Relaxed surfaces of Ni26Bi15S16 (Pm)

Miller indices refer to the conventional cell with roughly a = 11.0 Å, b = 16.1 Å, c = 7.9 Å, beta = 133.8°. A slab's termination, or an adsorbate's site, needn't be the most stable one. Unless it was free, the lattice is the bulk crystal's, which may come from another functional.

A (001) slab with H added as an adsorbate (30 Bi, 1 H, 52 Ni and 32 S atoms, net moment 1.7 μB), relaxed in r2SCAN with the first 66 atoms held:
115
Lattice="11.039 0 0 0 16.1641 0 0 0 23.8094" pbc="T T F"
S 9.648 1.877 6.023
S 4.125 2.107 5.986
S 4.125 5.957 5.997
S 9.619 6.12 5.97
S 9.619 10.044 5.97
S 4.125 10.208 5.997
S 4.125 14.057 5.986
S 9.648 14.287 6.023
Bi 1.375 0 6.249
Bi 6.886 4.051 6.201
Bi 6.886 12.113 6.201
Bi 1.323 8.082 6.256
Bi 1.393 4.045 6.381
Ni 9.693 4.02 6.44
Ni 4.078 8.082 6.362
Bi 6.808 8.082 6.448
Bi 1.393 12.119 6.381
Ni 9.693 12.144 6.44
Ni 4.175 0 6.477
Bi 6.904 0 6.555
Ni 9.789 0 7.192
Ni 0.065 2.093 7.646
Ni 8.188 2.153 7.606
Ni 8.188 14.011 7.606
Ni 0.065 14.071 7.646
Ni 2.74 1.917 7.667
Ni 5.472 2.208 7.689
Ni 5.499 5.861 7.693
Ni 8.224 6.028 7.663
Ni 2.725 6.074 7.672
Ni 11 6.199 7.657
Ni 11 9.966 7.657
Ni 2.725 10.09 7.672
Ni 8.224 10.136 7.663
Ni 5.499 10.303 7.693
Ni 5.472 13.956 7.689
Ni 2.74 14.247 7.667
Bi 9.633 4.02 9.002
Bi 4.152 8.082 8.958
Bi 9.633 12.144 9.002
Bi 4.278 0 9.067
Bi 4.079 4.013 9.118
Bi 9.627 8.082 9.072
Bi 4.079 12.151 9.118
S 6.903 2.144 9.345
Ni 1.3 3.916 9.305
S 1.332 6.1 9.333
Ni 6.855 8.082 9.342
S 1.332 10.065 9.333
Ni 1.3 12.248 9.305
S 6.903 14.02 9.345
Ni 6.94 0 9.373
S 1.352 1.725 9.352
S 6.874 5.917 9.363
S 6.874 10.247 9.363
S 1.352 14.439 9.352
Ni 11.023 0 9.59
S 9.659 2.105 11.719
S 9.659 14.059 11.719
S 4.161 1.807 11.808
S 9.66 5.921 11.769
S 4.109 6.167 11.757
Ni 9.644 8.082 11.789
S 4.109 9.997 11.757
S 9.66 10.243 11.769
S 4.161 14.358 11.808
Ni 4.201 4.004 11.933
Ni 4.201 12.16 11.933
Bi 7.053 0 12.038
Bi 1.336 4.029 12.035
Bi 6.929 4.023 11.954
Bi 1.324 8.082 11.97
Bi 1.336 12.135 12.035
Bi 6.929 12.141 11.954
Bi 6.859 8.082 12.06
Bi 1.422 0 12.212
Ni 9.783 0 12.221
Ni 4.13 0 13.135
Ni 10.999 2.149 13.427
Ni 2.7 2.179 13.367
Ni 5.613 2.16 13.376
Ni 0.004 5.942 13.445
Ni 2.757 6.114 13.442
Ni 5.492 6.181 13.422
Ni 5.492 9.983 13.421
Ni 2.756 10.05 13.442
Ni 0.004 10.223 13.445
Ni 2.699 13.986 13.367
Ni 5.612 14.004 13.377
Ni 10.999 14.016 13.427
Ni 8.349 2.047 13.476
Ni 8.301 6.041 13.45
Ni 8.301 10.123 13.45
Ni 8.348 14.117 13.476
H 4.607 0 14.642
Ni 6.206 0 14.551
Ni 6.893 4.034 14.562
Ni 1.324 8.082 14.571
Ni 6.892 12.131 14.562
Bi 4.123 4.053 14.739
Bi 9.659 8.082 14.707
Bi 4.122 12.111 14.739
Ni 1.493 0 14.815
Bi 4.12 8.082 14.828
Bi 9.901 0 14.888
Bi 9.683 4.058 14.864
Bi 9.683 12.107 14.864
S 1.411 2.122 15.109
S 1.378 5.995 15.13
S 6.885 6.111 15.104
S 6.885 10.053 15.104
S 1.378 10.17 15.13
S 1.411 14.042 15.109
S 6.925 1.942 15.167
S 6.925 14.222 15.167

A (001) slab with CO added as an adsorbate (30 Bi, 1 C, 52 Ni, 1 O and 32 S atoms, net moment 1.2 μB), relaxed in r2SCAN with the first 66 atoms held:
116
Lattice="11.039 0 0 0 16.1641 0 0 0 23.8094" pbc="T T F"
S 9.648 1.877 6.023
S 4.125 2.107 5.986
S 4.125 5.957 5.997
S 9.619 6.12 5.97
S 9.619 10.044 5.97
S 4.125 10.208 5.997
S 4.125 14.057 5.986
S 9.648 14.287 6.023
Bi 1.375 0 6.249
Bi 6.886 4.051 6.201
Bi 6.886 12.113 6.201
Bi 1.323 8.082 6.256
Bi 1.393 4.045 6.381
Ni 9.693 4.02 6.44
Ni 4.078 8.082 6.362
Bi 6.808 8.082 6.448
Bi 1.393 12.119 6.381
Ni 9.693 12.144 6.44
Ni 4.175 0 6.477
Bi 6.904 0 6.555
Ni 9.789 0 7.192
Ni 0.065 2.093 7.646
Ni 8.188 2.153 7.606
Ni 8.188 14.011 7.606
Ni 0.065 14.071 7.646
Ni 2.74 1.917 7.667
Ni 5.472 2.208 7.689
Ni 5.499 5.861 7.693
Ni 8.224 6.028 7.663
Ni 2.725 6.074 7.672
Ni 11 6.199 7.657
Ni 11 9.966 7.657
Ni 2.725 10.09 7.672
Ni 8.224 10.136 7.663
Ni 5.499 10.303 7.693
Ni 5.472 13.956 7.689
Ni 2.74 14.247 7.667
Bi 9.633 4.02 9.002
Bi 4.152 8.082 8.958
Bi 9.633 12.144 9.002
Bi 4.278 0 9.067
Bi 4.079 4.013 9.118
Bi 9.627 8.082 9.072
Bi 4.079 12.151 9.118
S 6.903 2.144 9.345
Ni 1.3 3.916 9.305
S 1.332 6.1 9.333
Ni 6.855 8.082 9.342
S 1.332 10.065 9.333
Ni 1.3 12.248 9.305
S 6.903 14.02 9.345
Ni 6.94 0 9.373
S 1.352 1.725 9.352
S 6.874 5.917 9.363
S 6.874 10.247 9.363
S 1.352 14.439 9.352
Ni 11.023 0 9.59
S 9.659 2.105 11.719
S 9.659 14.059 11.719
S 4.161 1.807 11.808
S 9.66 5.921 11.769
S 4.109 6.167 11.757
Ni 9.644 8.082 11.789
S 4.109 9.997 11.757
S 9.66 10.243 11.769
S 4.161 14.358 11.808
Ni 4.17 4.006 11.895
Ni 4.17 12.158 11.895
Bi 1.331 4.036 12.028
Bi 6.916 4.028 11.965
Bi 1.332 8.082 11.971
Bi 1.331 12.127 12.028
Bi 6.915 12.136 11.965
Bi 7.04 0 12.057
Bi 6.861 8.082 12.056
Bi 1.408 0 12.213
Ni 9.773 0 12.226
Ni 4.035 -0.001 13.424
Ni 5.644 2.14 13.359
Ni 2.686 2.179 13.352
Ni 10.99 2.159 13.42
Ni 0.006 5.953 13.444
Ni 2.76 6.117 13.446
Ni 5.492 6.196 13.422
Ni 2.76 10.047 13.446
Ni 5.492 9.968 13.422
Ni 0.006 10.211 13.444
Ni 2.686 13.984 13.352
Ni 5.643 14.024 13.359
Ni 10.99 14.004 13.419
Ni 8.356 2.065 13.463
Ni 8.303 6.051 13.452
Ni 8.303 10.112 13.452
Ni 8.356 14.099 13.463
Ni 6.181 0 14.646
Ni 6.89 4.049 14.572
Ni 1.328 8.082 14.571
Ni 6.89 12.114 14.572
Bi 4.128 4.046 14.716
Bi 9.662 8.082 14.715
Bi 4.128 12.117 14.716
Ni 1.551 0 14.825
Bi 4.12 8.082 14.839
Bi 9.954 0 14.89
Bi 9.677 4.07 14.859
Bi 9.677 12.094 14.859
S 1.395 2.133 15.094
S 1.377 5.995 15.132
S 6.884 6.129 15.103
S 6.884 10.034 15.103
S 1.377 10.169 15.132
S 1.395 14.031 15.094
C 4.33 -0.001 15.196
S 6.966 1.957 15.164
S 6.966 14.206 15.164
O 4.015 -0.001 16.325

A (001) slab (30 Bi, 52 Ni and 32 S atoms, net moment 0.5 μB), relaxed in r2SCAN with the first 66 atoms held:
114
Lattice="11.039 0 0 0 16.1641 0 0 0 23.8094" pbc="T T F"
S 9.648 1.877 6.023
S 4.125 2.107 5.986
S 4.125 5.957 5.997
S 9.619 6.12 5.97
S 9.619 10.044 5.97
S 4.125 10.208 5.997
S 4.125 14.057 5.986
S 9.648 14.287 6.023
Bi 1.375 0 6.249
Bi 6.886 4.051 6.201
Bi 6.886 12.113 6.201
Bi 1.323 8.082 6.256
Bi 1.393 4.045 6.381
Ni 9.693 4.02 6.44
Ni 4.078 8.082 6.362
Bi 6.808 8.082 6.448
Bi 1.393 12.119 6.381
Ni 9.693 12.144 6.44
Ni 4.175 0 6.477
Bi 6.904 0 6.555
Ni 9.789 0 7.192
Ni 0.065 2.093 7.646
Ni 8.188 2.153 7.606
Ni 8.188 14.011 7.606
Ni 0.065 14.071 7.646
Ni 2.74 1.917 7.667
Ni 5.472 2.208 7.689
Ni 5.499 5.861 7.693
Ni 8.224 6.028 7.663
Ni 2.725 6.074 7.672
Ni 11 6.199 7.657
Ni 11 9.966 7.657
Ni 2.725 10.09 7.672
Ni 8.224 10.136 7.663
Ni 5.499 10.303 7.693
Ni 5.472 13.956 7.689
Ni 2.74 14.247 7.667
Bi 9.633 4.02 9.002
Bi 4.152 8.082 8.958
Bi 9.633 12.144 9.002
Bi 4.278 0 9.067
Bi 4.079 4.013 9.118
Bi 9.627 8.082 9.072
Bi 4.079 12.151 9.118
S 6.903 2.144 9.345
Ni 1.3 3.916 9.305
S 1.332 6.1 9.333
Ni 6.855 8.082 9.342
S 1.332 10.065 9.333
Ni 1.3 12.248 9.305
S 6.903 14.02 9.345
Ni 6.94 0 9.373
S 1.352 1.725 9.352
S 6.874 5.917 9.363
S 6.874 10.247 9.363
S 1.352 14.439 9.352
Ni 11.023 0 9.59
S 9.659 2.105 11.719
S 9.659 14.059 11.719
S 4.161 1.807 11.808
S 9.66 5.921 11.769
S 4.109 6.167 11.757
Ni 9.644 8.082 11.789
S 4.109 9.997 11.757
S 9.66 10.243 11.769
S 4.161 14.358 11.808
Bi 7.051 0 12.004
Bi 1.342 4.025 12.036
Ni 4.214 4.005 11.972
Bi 6.946 4.024 11.954
Bi 1.325 8.082 11.974
Bi 1.342 12.139 12.036
Bi 6.946 12.14 11.954
Ni 4.214 12.159 11.972
Bi 6.853 8.082 12.06
Bi 1.417 0 12.203
Ni 9.786 0 12.222
Ni 4.214 -0.001 13.056
Ni 11.003 2.147 13.428
Ni 2.706 2.151 13.374
Ni 5.596 2.161 13.385
Ni 0.007 5.943 13.444
Ni 8.298 6.039 13.447
Ni 2.75 6.099 13.435
Ni 5.49 6.176 13.416
Ni 5.49 9.988 13.416
Ni 2.75 10.064 13.435
Ni 8.298 10.125 13.447
Ni 0.007 10.221 13.444
Ni 2.706 14.012 13.374
Ni 5.596 14.003 13.385
Ni 11.003 14.017 13.428
Ni 8.339 2.052 13.471
Ni 8.339 14.112 13.471
Ni 6.373 0 14.454
Ni 6.915 4.034 14.557
Ni 1.315 8.082 14.575
Ni 6.915 12.13 14.557
Bi 9.655 8.082 14.706
Ni 1.469 0 14.804
Bi 4.128 4.03 14.752
Bi 4.109 8.082 14.811
Bi 4.128 12.133 14.752
Bi 9.873 0 14.885
Bi 9.685 4.055 14.861
Bi 9.685 12.109 14.861
S 1.41 2.116 15.114
S 1.38 5.992 15.131
S 6.879 6.11 15.102
S 6.879 10.054 15.102
S 1.38 10.171 15.131
S 1.41 14.048 15.114
S 6.885 1.942 15.173
S 6.885 14.222 15.173
